Relaxed structures from a DFT study of MoF6 adsorbed on amorphous Si3N4 with 4.3 NH2 and 4.3 NH per nm²

They can include metastable forms and reference structures, such as a clean host or a free molecule. Learned potentials proposed many of the starting structures, and made any amorphous part.

A slab (F6H28MoN46Si31), relaxed in r2SCAN+rVV10 with the first 39 atoms held:
112
Lattice="10.7284 0 0 0.5929 10.8538 0 0 0 30" pbc="T T F"
H 2.188 4.547 5
H 5.754 2.33 5.18
H 10.494 4.261 5.169
H 3.997 7.335 5.398
H 6.981 8.052 5.417
H 3.483 2.948 5.589
H 6.258 10.457 5.727
H 5.228 4.859 5.786
Si 1.007 4.577 5.898
H 1.956 8.568 6.009
H 10.335 1.802 6.179
N 3.734 6.919 6.282
Si 5.192 1.868 6.478
N 3.711 2.662 6.536
N 8.811 6.255 6.483
H 2.967 10.382 6.474
N 5.474 0.144 6.553
H 8.732 0.884 6.606
H 11.187 8.916 6.608
N 0.959 6.191 6.706
Si 7.428 7.49 6.714
N 8.138 0.096 6.828
Si 4.791 5.75 6.882
Si 2.231 7.385 6.867
N 10.335 8.554 7.019
N 1.193 3.546 7.276
Si 10.277 6.88 7.401
N 3.258 10.443 7.433
Si 10.619 2.415 7.501
N 6.178 6.616 7.522
Si 6.697 0.455 7.707
N 6.376 2.136 7.84
Si 2.889 3.427 7.774
Si 9.291 9.658 7.783
Si 8.696 4.95 7.914
N 7.897 8.588 7.904
N 9.094 3.269 7.985
N 3.942 4.813 8.137
N 2.371 7.853 8.543
Si 2.259 0.793 8.614
N 0.538 1.141 8.562
Si 3.486 9.263 8.632
Si 7.494 3.031 8.841
N 9.811 5.954 8.791
N 7.275 4.743 8.89
N 3.082 2.258 8.988
N 4.979 8.629 9.005
Si 6.639 8.916 9.042
Si 6.427 6.204 9.215
N 7.099 10.53 9.341
N 9.639 10.523 9.316
Si 3.932 5.1 9.822
N 3.425 10.562 9.807
Si 10.521 0.268 9.896
Si 1.96 7.087 10.108
N 7.045 7.587 10.095
N 5.012 6.293 10.235
N 2.308 5.357 10.293
N 7.787 2.469 10.463
Si 10.033 5.755 10.458
Si 8.416 10.336 10.512
Si 3.675 2.443 10.602
N 4.652 3.79 10.581
Si 4.695 7.948 10.623
N 0.96 9.678 10.596
N 11.11 7.056 10.782
N 10.536 4.127 10.875
N 3.026 8.011 11.14
N 4.744 1.263 11.228
N 10.486 1.361 11.267
Si 9.417 2.761 11.298
Si 1.48 4.234 11.338
Si 4.375 10.706 11.265
Si 10.626 8.591 11.432
N 8.946 8.861 11.377
N 2.234 2.701 11.548
H 5.071 4.029 11.474
N 8.721 6.02 11.517
Si 6.445 1.777 11.553
Si 7.905 7.504 11.555
N 5.262 9.28 11.589
Si 2.131 9.381 11.844
N 7.383 0.391 11.894
Si 1.277 1.412 12.224
H 8.582 5.316 12.236
N 2.936 10.845 12.31
H 5.725 9.107 12.476
H 7.88 10.693 12.733
N 6.172 2.828 12.863
N 8.974 3.196 12.915
F 3.957 5.716 12.855
N 0.835 8.858 12.874
N 1.503 4.934 13.026
H 1.073 5.859 13.009
N 7.004 7.602 13.031
H 6.79 3.559 13.171
H 6.384 6.829 13.246
H 8.377 2.521 13.382
H 5.301 2.802 13.37
H 9.813 3.26 13.485
H 0.914 4.331 13.603
H 0.941 8.246 13.668
N 0.789 1.925 13.8
H 7.557 7.804 13.855
F 3.338 3.417 14.145
H 0.091 1.328 14.229
F 2.473 6.931 14.325
H 1.563 2.027 14.446
Mo 3.257 5.247 14.518
F 5.088 4.915 14.741
F 1.792 4.649 15.515
F 3.63 5.992 16.168

A slab (F6H28MoN46Si31), relaxed in r2SCAN+rVV10 with the first 39 atoms held:
112
Lattice="10.7284 0 0 0.5929 10.8538 0 0 0 30" pbc="T T F"
H 2.188 4.547 5
H 5.754 2.33 5.18
H 10.494 4.261 5.169
H 3.997 7.335 5.398
H 6.981 8.052 5.417
H 3.483 2.948 5.589
H 6.258 10.457 5.727
H 5.228 4.859 5.786
Si 1.007 4.577 5.898
H 1.956 8.568 6.009
H 10.335 1.802 6.179
N 3.734 6.919 6.282
Si 5.192 1.868 6.478
N 3.711 2.662 6.536
N 8.811 6.255 6.483
H 2.967 10.382 6.474
N 5.474 0.144 6.553
H 8.732 0.884 6.606
H 11.187 8.916 6.608
N 0.959 6.191 6.706
Si 7.428 7.49 6.714
N 8.138 0.096 6.828
Si 4.791 5.75 6.882
Si 2.231 7.385 6.867
N 10.335 8.554 7.019
N 1.193 3.546 7.276
Si 10.277 6.88 7.401
N 3.258 10.443 7.433
Si 10.619 2.415 7.501
N 6.178 6.616 7.522
Si 6.697 0.455 7.707
N 6.376 2.136 7.84
Si 2.889 3.427 7.774
Si 9.291 9.658 7.783
Si 8.696 4.95 7.914
N 7.897 8.588 7.904
N 9.094 3.269 7.985
N 3.942 4.813 8.137
N 2.371 7.853 8.543
Si 2.26 0.792 8.614
N 0.54 1.142 8.561
Si 3.487 9.262 8.631
Si 7.493 3.031 8.842
N 9.809 5.956 8.792
N 7.276 4.744 8.892
N 3.082 2.255 8.985
N 4.979 8.627 9.002
Si 6.638 8.917 9.042
Si 6.426 6.205 9.216
N 7.101 10.531 9.34
N 9.641 10.529 9.313
Si 3.936 5.095 9.822
N 3.427 10.561 9.806
Si 10.524 0.268 9.895
Si 1.965 7.085 10.111
N 7.037 7.59 10.101
N 5.012 6.29 10.239
N 2.313 5.355 10.299
N 7.788 2.466 10.463
Si 10.032 5.759 10.46
Si 8.42 10.338 10.508
Si 3.679 2.442 10.596
N 4.67 3.778 10.558
Si 4.699 7.948 10.623
N 0.967 9.678 10.59
N 0.386 7.054 10.782
N 10.533 4.129 10.873
N 3.03 8.005 11.147
N 4.745 1.262 11.231
N 10.489 1.362 11.267
Si 9.419 2.761 11.294
Si 1.479 4.236 11.339
Si 4.375 10.706 11.265
Si 10.63 8.592 11.425
N 8.953 8.862 11.362
N 2.238 2.703 11.542
H 5.081 4.017 11.455
N 8.726 6.031 11.525
Si 6.446 1.774 11.552
Si 7.906 7.514 11.557
N 5.26 9.281 11.59
Si 2.133 9.381 11.843
N 7.386 0.39 11.895
Si 1.281 1.413 12.22
H 8.563 5.318 12.229
N 2.936 10.846 12.309
H 5.761 9.125 12.459
H 7.87 10.682 12.726
F 4.015 5.394 12.845
N 6.171 2.829 12.861
N 8.97 3.188 12.914
N 0.833 8.864 12.869
N 1.478 4.904 13.04
N 7.022 7.654 13.035
H 0.961 5.783 13.079
H 6.818 3.529 13.184
H 6.297 6.983 13.263
H 8.412 2.484 13.384
H 5.301 2.793 13.367
H 9.805 3.299 13.481
H 0.959 4.223 13.602
H 0.933 8.249 13.661
N 0.806 1.931 13.802
H 7.581 7.815 13.863
F 3.354 3.455 14.119
H 0.088 1.351 14.222
H 1.587 1.98 14.447
F 2.355 6.925 14.38
Mo 3.216 5.279 14.525
F 4.632 6.462 14.833
F 1.689 4.927 15.543
F 3.978 4.63 16.081

A slab (F6H28MoN46Si31), relaxed in r2SCAN+rVV10 with the first 39 atoms held:
112
Lattice="10.7284 0 0 0.5929 10.8538 0 0 0 30" pbc="T T F"
H 2.188 4.547 5
H 5.754 2.33 5.18
H 10.494 4.261 5.169
H 3.997 7.335 5.398
H 6.981 8.052 5.417
H 3.483 2.948 5.589
H 6.258 10.457 5.727
H 5.228 4.859 5.786
Si 1.007 4.577 5.898
H 1.956 8.568 6.009
H 10.335 1.802 6.179
N 3.734 6.919 6.282
Si 5.192 1.868 6.478
N 3.711 2.662 6.536
N 8.811 6.255 6.483
H 2.967 10.382 6.474
N 5.474 0.144 6.553
H 8.732 0.884 6.606
H 11.187 8.916 6.608
N 0.959 6.191 6.706
Si 7.428 7.49 6.714
N 8.138 0.096 6.828
Si 4.791 5.75 6.882
Si 2.231 7.385 6.867
N 10.335 8.554 7.019
N 1.193 3.546 7.276
Si 10.277 6.88 7.401
N 3.258 10.443 7.433
Si 10.619 2.415 7.501
N 6.178 6.616 7.522
Si 6.697 0.455 7.707
N 6.376 2.136 7.84
Si 2.889 3.427 7.774
Si 9.291 9.658 7.783
Si 8.696 4.95 7.914
N 7.897 8.588 7.904
N 9.094 3.269 7.985
N 3.942 4.813 8.137
N 2.371 7.853 8.543
Si 2.255 0.792 8.619
N 0.534 1.134 8.565
Si 3.487 9.261 8.626
Si 7.494 3.031 8.842
N 9.804 5.948 8.785
N 7.273 4.743 8.888
N 3.076 2.255 8.991
N 4.981 8.632 8.995
Si 6.64 8.922 9.039
Si 6.427 6.203 9.218
N 7.106 10.534 9.343
N 9.652 10.507 9.324
Si 3.929 5.092 9.822
N 3.403 10.549 9.816
Si 10.514 0.29 9.916
Si 1.97 7.059 10.084
N 7.022 7.601 10.108
N 5.013 6.285 10.246
N 2.308 5.347 10.283
N 7.781 2.47 10.463
Si 10.031 5.749 10.454
Si 8.42 10.337 10.517
Si 3.652 2.452 10.614
N 4.647 3.786 10.584
Si 4.718 7.948 10.611
N 11.099 7.085 10.679
N 0.93 9.717 10.702
N 10.524 4.133 10.882
N 3.034 7.988 11.127
N 4.729 1.267 11.237
N 10.483 1.383 11.271
Si 9.421 2.782 11.303
Si 4.362 10.711 11.276
Si 1.46 4.282 11.412
Si 10.608 8.554 11.386
N 8.948 8.861 11.378
Si 6.44 1.774 11.547
H 5.111 3.993 11.466
N 8.718 6.033 11.508
N 2.231 2.715 11.57
Si 7.898 7.511 11.567
N 5.238 9.281 11.598
Si 2.17 9.355 11.826
N 7.362 0.381 11.892
Si 1.267 1.436 12.243
H 8.635 5.376 12.277
N 2.911 10.834 12.323
H 5.776 9.128 12.446
N 6.173 2.885 12.821
H 7.976 10.731 12.766
N 8.983 3.161 12.939
N 1.482 5.161 12.904
N 0.935 8.52 12.893
N 6.987 7.625 13.027
H 1.194 7.546 13.078
H 6.94 3.42 13.204
H 2.393 5.512 13.176
H 6.319 6.887 13.213
H 8.572 2.368 13.422
H 5.431 2.7 13.478
H 9.831 3.369 13.459
H 1.063 4.715 13.71
F 10.326 10.441 13.707
N 0.831 1.971 13.819
H 7.563 7.762 13.849
H 0.157 1.404 14.319
F 9.536 8.212 14.274
H 1.634 2.096 14.424
Mo 11.026 9.174 14.924
F 2.066 9.717 14.885
F 1.151 7.525 15.193
F 10.941 10.755 15.926
F 10.247 8.616 16.507

A slab (F6H28MoN46Si31), relaxed in r2SCAN+rVV10 with the first 39 atoms held:
112
Lattice="10.7284 0 0 0.5929 10.8538 0 0 0 30" pbc="T T F"
H 2.188 4.547 5
H 5.754 2.33 5.18
H 10.494 4.261 5.169
H 3.997 7.335 5.398
H 6.981 8.052 5.417
H 3.483 2.948 5.589
H 6.258 10.457 5.727
H 5.228 4.859 5.786
Si 1.007 4.577 5.898
H 1.956 8.568 6.009
H 10.335 1.802 6.179
N 3.734 6.919 6.282
Si 5.192 1.868 6.478
N 3.711 2.662 6.536
N 8.811 6.255 6.483
H 2.967 10.382 6.474
N 5.474 0.144 6.553
H 8.732 0.884 6.606
H 11.187 8.916 6.608
N 0.959 6.191 6.706
Si 7.428 7.49 6.714
N 8.138 0.096 6.828
Si 4.791 5.75 6.882
Si 2.231 7.385 6.867
N 10.335 8.554 7.019
N 1.193 3.546 7.276
Si 10.277 6.88 7.401
N 3.258 10.443 7.433
Si 10.619 2.415 7.501
N 6.178 6.616 7.522
Si 6.697 0.455 7.707
N 6.376 2.136 7.84
Si 2.889 3.427 7.774
Si 9.291 9.658 7.783
Si 8.696 4.95 7.914
N 7.897 8.588 7.904
N 9.094 3.269 7.985
N 3.942 4.813 8.137
N 2.371 7.853 8.543
Si 2.26 0.798 8.612
N 0.539 1.133 8.561
Si 3.48 9.252 8.623
Si 7.496 3.03 8.839
N 9.802 5.96 8.786
N 7.267 4.741 8.876
N 3.077 2.26 8.996
N 4.985 8.633 9.006
Si 6.653 8.913 9.049
Si 6.429 6.2 9.223
N 7.102 10.53 9.344
N 9.64 10.517 9.319
Si 3.913 5.103 9.823
N 3.442 10.552 9.799
Si 10.518 0.271 9.902
Si 1.955 7.071 10.107
N 7.052 7.583 10.094
N 5.008 6.293 10.236
N 2.285 5.354 10.26
N 7.788 2.474 10.459
Si 10.032 5.743 10.451
Si 8.419 10.342 10.521
Si 3.652 2.457 10.624
N 4.627 3.803 10.599
Si 4.699 7.942 10.633
N 0.962 9.682 10.61
N 10.532 4.119 10.834
N 11.099 7.063 10.762
N 3.032 7.997 11.142
N 4.747 1.275 11.222
N 10.477 1.36 11.268
Si 9.434 2.782 11.283
Si 4.395 10.713 11.254
Si 1.469 4.272 11.404
Si 10.625 8.583 11.434
N 8.945 8.867 11.387
Si 6.453 1.79 11.547
H 5.07 4.022 11.489
N 8.7 6.002 11.492
N 2.219 2.702 11.574
Si 7.914 7.5 11.561
N 5.28 9.283 11.579
Si 2.141 9.364 11.842
N 7.387 0.405 11.897
Si 1.266 1.412 12.224
H 8.63 5.344 12.262
N 2.938 10.841 12.268
H 5.664 9.105 12.499
H 7.849 10.71 12.735
N 6.177 2.889 12.825
N 9.013 3.198 12.918
N 0.856 8.829 12.876
N 1.623 4.99 12.95
N 7.037 7.571 13.039
H 1.366 5.956 13.086
H 6.924 3.449 13.205
H 8.586 2.436 13.434
H 9.857 3.447 13.426
H 6.623 6.732 13.42
H 5.417 2.712 13.465
H 0.939 8.22 13.675
N 0.805 1.823 13.834
H 1.452 4.427 13.77
H 7.37 8.169 13.78
H 10.769 1.274 14.206
F 6.497 10.336 14.44
F 3.932 1.162 14.451
H 1.578 1.769 14.487
F 4.085 9.419 14.542
Mo 5.04 10.625 15.572
F 2.961 0.096 16.598
F 5.451 0.943 16.587
F 5.625 9.245 16.646

A slab (F6H28MoN46Si31), relaxed in r2SCAN+rVV10 with the first 39 atoms held:
112
Lattice="10.7284 0 0 0.5929 10.8538 0 0 0 30" pbc="T T F"
H 2.188 4.547 5
H 5.754 2.33 5.18
H 10.494 4.261 5.169
H 3.997 7.335 5.398
H 6.981 8.052 5.417
H 3.483 2.948 5.589
H 6.258 10.457 5.727
H 5.228 4.859 5.786
Si 1.007 4.577 5.898
H 1.956 8.568 6.009
H 10.335 1.802 6.179
N 3.734 6.919 6.282
Si 5.192 1.868 6.478
N 3.711 2.662 6.536
N 8.811 6.255 6.483
H 2.967 10.382 6.474
N 5.474 0.144 6.553
H 8.732 0.884 6.606
H 11.187 8.916 6.608
N 0.959 6.191 6.706
Si 7.428 7.49 6.714
N 8.138 0.096 6.828
Si 4.791 5.75 6.882
Si 2.231 7.385 6.867
N 10.335 8.554 7.019
N 1.193 3.546 7.276
Si 10.277 6.88 7.401
N 3.258 10.443 7.433
Si 10.619 2.415 7.501
N 6.178 6.616 7.522
Si 6.697 0.455 7.707
N 6.376 2.136 7.84
Si 2.889 3.427 7.774
Si 9.291 9.658 7.783
Si 8.696 4.95 7.914
N 7.897 8.588 7.904
N 9.094 3.269 7.985
N 3.942 4.813 8.137
N 2.371 7.853 8.543
Si 2.253 0.803 8.605
N 0.536 1.126 8.575
Si 3.466 9.264 8.645
Si 7.495 3.033 8.833
N 9.795 5.964 8.778
N 7.272 4.739 8.883
N 3.087 2.256 8.98
N 4.971 8.657 9.02
Si 6.643 8.914 9.045
Si 6.432 6.202 9.214
N 7.123 10.53 9.343
N 9.684 10.456 9.337
Si 3.913 5.111 9.82
N 3.39 10.585 9.835
Si 10.562 0.202 9.93
Si 1.943 7.088 10.102
N 7.055 7.584 10.085
N 5.016 6.289 10.23
N 2.282 5.359 10.257
Si 10.005 5.771 10.438
N 7.788 2.474 10.457
Si 8.433 10.323 10.521
Si 3.666 2.46 10.593
N 4.626 3.81 10.6
Si 4.684 7.932 10.622
N 11.081 7.076 10.734
N 10.496 4.137 10.806
N 1.029 9.693 10.773
N 3.029 7.955 11.149
N 4.75 1.275 11.193
N 10.46 1.375 11.246
Si 4.42 10.705 11.216
Si 9.414 2.795 11.262
Si 1.422 4.281 11.347
N 8.934 8.866 11.402
Si 6.457 1.783 11.545
N 2.203 2.732 11.509
H 5.096 4.011 11.48
N 8.689 6.016 11.498
Si 10.625 8.585 11.461
Si 7.892 7.511 11.567
N 5.276 9.275 11.561
N 7.399 0.404 11.895
Si 1.239 1.458 12.105
Si 2.212 9.195 12.141
H 8.598 5.349 12.255
N 2.329 0.05 12.355
H 5.533 9.112 12.525
H 7.845 10.695 12.721
N 6.182 2.887 12.817
N 9.078 3.195 12.92
N 0.758 8.704 12.943
N 1.351 4.834 12.995
N 7.011 7.555 13.038
H 0.956 5.761 13.118
H 6.955 3.402 13.212
H 9.86 3.665 13.366
H 6.579 6.724 13.413
H 8.734 2.453 13.516
H 5.447 2.665 13.475
H 2.245 4.82 13.475
F 3.228 8.938 13.565
H 0.74 8.173 13.799
H 7.27 8.188 13.778
N 1.069 1.656 13.854
F 5.101 10.63 13.901
F 3.56 1.874 13.995
H 1.275 2.587 14.208
H 0.236 1.287 14.297
Mo 2.762 0.217 14.5
F 1.712 10.292 14.916
F 3.944 9.924 15.83
F 2.458 1.295 15.993

A slab (F6H28MoN46Si31), relaxed in r2SCAN+rVV10 with the first 39 atoms held:
112
Lattice="10.7284 0 0 0.5929 10.8538 0 0 0 30" pbc="T T F"
H 2.188 4.547 5
H 5.754 2.33 5.18
H 10.494 4.261 5.169
H 3.997 7.335 5.398
H 6.981 8.052 5.417
H 3.483 2.948 5.589
H 6.258 10.457 5.727
H 5.228 4.859 5.786
Si 1.007 4.577 5.898
H 1.956 8.568 6.009
H 10.335 1.802 6.179
N 3.734 6.919 6.282
Si 5.192 1.868 6.478
N 3.711 2.662 6.536
N 8.811 6.255 6.483
H 2.967 10.382 6.474
N 5.474 0.144 6.553
H 8.732 0.884 6.606
H 11.187 8.916 6.608
N 0.959 6.191 6.706
Si 7.428 7.49 6.714
N 8.138 0.096 6.828
Si 4.791 5.75 6.882
Si 2.231 7.385 6.867
N 10.335 8.554 7.019
N 1.193 3.546 7.276
Si 10.277 6.88 7.401
N 3.258 10.443 7.433
Si 10.619 2.415 7.501
N 6.178 6.616 7.522
Si 6.697 0.455 7.707
N 6.376 2.136 7.84
Si 2.889 3.427 7.774
Si 9.291 9.658 7.783
Si 8.696 4.95 7.914
N 7.897 8.588 7.904
N 9.094 3.269 7.985
N 3.942 4.813 8.137
N 2.371 7.853 8.543
Si 2.247 0.794 8.614
N 0.527 1.134 8.556
Si 3.47 9.254 8.63
Si 7.523 3.041 8.785
N 9.799 5.946 8.791
N 7.255 4.735 8.861
N 3.078 2.25 9.014
N 4.961 8.634 9.035
Si 6.629 8.906 9.048
Si 6.419 6.198 9.215
N 7.055 10.54 9.341
N 9.604 10.582 9.322
Si 3.938 5.053 9.833
N 3.338 10.537 9.811
Si 10.521 0.248 9.896
Si 1.951 7.048 10.099
N 7.043 7.574 10.085
N 5.003 6.266 10.223
N 2.315 5.33 10.281
N 8.089 2.576 10.361
Si 10.015 5.76 10.461
Si 8.349 10.417 10.506
N 4.671 3.735 10.609
Si 4.663 7.904 10.635
N 0.908 9.649 10.605
Si 3.65 2.421 10.657
N 11.088 7.054 10.743
N 10.585 4.173 10.912
H 7.346 2.614 11.051
Si 9.605 2.786 11.185
N 2.986 7.968 11.161
N 10.556 1.348 11.266
N 8.893 8.926 11.338
Si 4.202 10.593 11.293
N 4.539 1.148 11.371
Si 10.55 8.568 11.391
H 5.062 4.053 11.494
Si 1.518 4.293 11.468
N 8.682 6.04 11.51
N 2.233 2.706 11.624
Si 7.872 7.547 11.569
N 5.205 9.233 11.613
Si 2.034 9.295 11.877
N 7.287 0.411 11.957
Si 1.305 1.388 12.276
H 8.761 5.602 12.419
N 2.826 10.744 12.365
Si 5.807 1.108 12.496
H 5.472 9.045 12.573
H 8.293 10.741 12.726
N 9.072 2.848 12.939
N 0.727 8.774 12.875
F 5.292 5.238 12.976
H 8.413 2.081 13.085
N 1.518 4.921 13.062
N 7.091 7.66 13.074
N 6.032 2.654 13.206
H 1.253 5.89 13.174
H 8.618 3.692 13.312
H 9.941 2.618 13.502
H 6.67 6.865 13.532
H 2.35 4.737 13.612
F 5.38 0.176 13.726
H 0.772 8.138 13.656
H 7.333 8.385 13.729
N 0.779 1.844 13.866
F 7.538 4.751 14.139
H 1.398 2.502 14.327
Mo 5.771 3.99 14.336
H 0.621 1.06 14.489
F 3.953 3.575 14.577
F 5.406 5.471 15.506
F 6.368 3.091 15.839

A slab (F6H28MoN46Si31), relaxed in r2SCAN+rVV10 with the first 39 atoms held:
112
Lattice="10.7284 0 0 0.5929 10.8538 0 0 0 30" pbc="T T F"
H 2.188 4.547 5
H 5.754 2.33 5.18
H 10.494 4.261 5.169
H 3.997 7.335 5.398
H 6.981 8.052 5.417
H 3.483 2.948 5.589
H 6.258 10.457 5.727
H 5.228 4.859 5.786
Si 1.007 4.577 5.898
H 1.956 8.568 6.009
H 10.335 1.802 6.179
N 3.734 6.919 6.282
Si 5.192 1.868 6.478
N 3.711 2.662 6.536
N 8.811 6.255 6.483
H 2.967 10.382 6.474
N 5.474 0.144 6.553
H 8.732 0.884 6.606
H 11.187 8.916 6.608
N 0.959 6.191 6.706
Si 7.428 7.49 6.714
N 8.138 0.096 6.828
Si 4.791 5.75 6.882
Si 2.231 7.385 6.867
N 10.335 8.554 7.019
N 1.193 3.546 7.276
Si 10.277 6.88 7.401
N 3.258 10.443 7.433
Si 10.619 2.415 7.501
N 6.178 6.616 7.522
Si 6.697 0.455 7.707
N 6.376 2.136 7.84
Si 2.889 3.427 7.774
Si 9.291 9.658 7.783
Si 8.696 4.95 7.914
N 7.897 8.588 7.904
N 9.094 3.269 7.985
N 3.942 4.813 8.137
N 2.371 7.853 8.543
Si 2.261 0.801 8.608
N 0.54 1.132 8.56
Si 3.473 9.245 8.62
Si 7.496 3.03 8.841
N 9.8 5.962 8.786
N 7.263 4.741 8.87
N 3.078 2.259 8.995
N 4.987 8.646 9.017
Si 6.663 8.911 9.053
Si 6.431 6.2 9.227
N 7.101 10.529 9.345
N 9.637 10.521 9.318
Si 3.909 5.106 9.823
N 3.454 10.547 9.794
Si 10.515 0.273 9.904
Si 1.953 7.072 10.112
N 7.054 7.581 10.092
N 5.002 6.301 10.224
N 2.282 5.357 10.258
N 7.789 2.48 10.46
Si 10.027 5.746 10.453
Si 8.418 10.345 10.527
Si 3.652 2.462 10.626
N 4.626 3.81 10.601
N 0.962 9.681 10.604
Si 4.702 7.942 10.651
N 10.531 4.122 10.834
N 11.095 7.066 10.762
N 3.031 8 11.145
N 4.751 1.277 11.211
N 10.477 1.363 11.266
Si 9.434 2.786 11.287
Si 4.403 10.716 11.256
Si 1.467 4.277 11.407
Si 10.619 8.586 11.434
N 8.938 8.867 11.38
H 5.067 4.022 11.494
N 8.69 5.998 11.489
Si 6.456 1.795 11.551
N 2.218 2.707 11.571
Si 7.905 7.498 11.573
N 5.29 9.284 11.591
Si 2.136 9.366 11.844
N 7.39 0.41 11.9
Si 1.265 1.418 12.223
N 2.935 10.847 12.243
H 8.639 5.347 12.265
H 5.53 9.114 12.56
H 7.839 10.717 12.738
N 6.171 2.898 12.822
N 9.019 3.2 12.922
N 0.849 8.839 12.872
N 1.618 4.993 12.95
N 7.037 7.515 13.044
H 1.385 5.961 13.101
H 6.927 3.444 13.206
H 8.599 2.439 13.446
H 9.86 3.465 13.428
H 5.442 2.679 13.486
H 6.783 6.652 13.498
H 0.919 8.261 13.696
H 7.127 8.266 13.711
N 0.82 1.812 13.836
H 1.506 4.429 13.778
H 10.782 1.269 14.214
F 3.997 1.146 14.404
F 6.515 10.255 14.368
H 1.598 1.75 14.484
F 4.086 9.394 14.515
Mo 5.076 10.6 15.549
F 2.994 0.145 16.555
F 5.533 0.893 16.558
F 5.662 9.206 16.601

A slab (H28N46Si31), relaxed in r2SCAN+rVV10 with the first 39 atoms held:
105
Lattice="10.7284 0 0 0.5929 10.8538 0 0 0 26" pbc="T T F"
H 2.188 4.547 5
H 5.754 2.33 5.18
H 10.494 4.261 5.169
H 3.997 7.335 5.398
H 6.981 8.052 5.417
H 3.483 2.948 5.589
H 6.258 10.457 5.727
H 5.228 4.859 5.786
Si 1.007 4.577 5.898
H 1.956 8.568 6.009
H 10.335 1.802 6.179
N 3.734 6.919 6.282
Si 5.192 1.868 6.478
N 3.711 2.662 6.536
N 8.811 6.255 6.483
H 2.967 10.382 6.474
N 5.474 0.144 6.553
H 8.732 0.884 6.606
H 11.187 8.916 6.608
N 0.959 6.191 6.706
Si 7.428 7.49 6.714
N 8.138 0.096 6.828
Si 4.791 5.75 6.882
Si 2.231 7.385 6.867
N 10.335 8.554 7.019
N 1.193 3.546 7.276
Si 10.277 6.88 7.401
N 3.258 10.443 7.433
Si 10.619 2.415 7.501
N 6.178 6.616 7.522
Si 6.697 0.455 7.707
N 6.376 2.136 7.84
Si 2.889 3.427 7.774
Si 9.291 9.658 7.783
Si 8.696 4.95 7.914
N 7.897 8.588 7.904
N 9.094 3.269 7.985
N 3.942 4.813 8.137
N 2.371 7.853 8.543
Si 2.232 0.786 8.62
N 0.514 1.14 8.576
Si 3.467 9.253 8.627
Si 7.532 3.035 8.788
N 9.808 5.935 8.778
N 7.25 4.733 8.856
N 3.068 2.248 9.005
N 4.955 8.615 9.023
Si 6.62 8.903 9.035
Si 6.426 6.194 9.214
N 7.041 10.53 9.34
N 9.586 10.58 9.335
Si 3.946 5.056 9.839
N 3.343 10.529 9.811
Si 10.486 0.285 9.926
Si 1.951 7.059 10.089
N 7.037 7.581 10.083
N 2.332 5.349 10.295
N 5.023 6.255 10.261
N 8.049 2.607 10.384
Si 10.048 5.745 10.448
Si 8.329 10.382 10.51
Si 3.604 2.42 10.648
N 4.64 3.734 10.647
Si 4.668 7.91 10.629
N 0.9 9.688 10.629
N 11.083 7.081 10.679
N 10.616 4.157 10.873
H 7.324 2.939 11.023
N 2.99 7.973 11.159
N 4.543 1.15 11.31
N 10.482 1.366 11.31
Si 9.54 2.845 11.293
Si 4.208 10.598 11.295
Si 1.515 4.299 11.449
Si 10.566 8.564 11.382
N 8.899 8.906 11.359
N 8.717 6.027 11.485
Si 7.9 7.511 11.541
N 2.202 2.689 11.61
H 4.987 3.975 11.573
N 5.202 9.237 11.614
N 7.199 0.364 11.941
Si 2.035 9.307 11.879
H 8.651 5.354 12.248
Si 1.249 1.397 12.272
Si 5.888 1.375 12.293
N 2.828 10.762 12.366
H 5.622 9.048 12.517
H 7.843 0.242 12.716
N 8.916 3.288 12.842
N 0.753 8.709 12.874
N 1.591 5.115 12.964
N 7.033 7.589 13.038
H 2.325 5.804 13.059
H 8.081 2.821 13.169
N 5.754 2.501 13.422
H 6.67 6.72 13.408
H 0.856 7.907 13.482
H 9.615 3.32 13.575
H 1.528 4.547 13.797
H 7.506 8.093 13.775
N 0.774 1.903 13.856
H 6.439 2.728 14.125
H 0.071 1.312 14.285
H 1.56 1.96 14.494
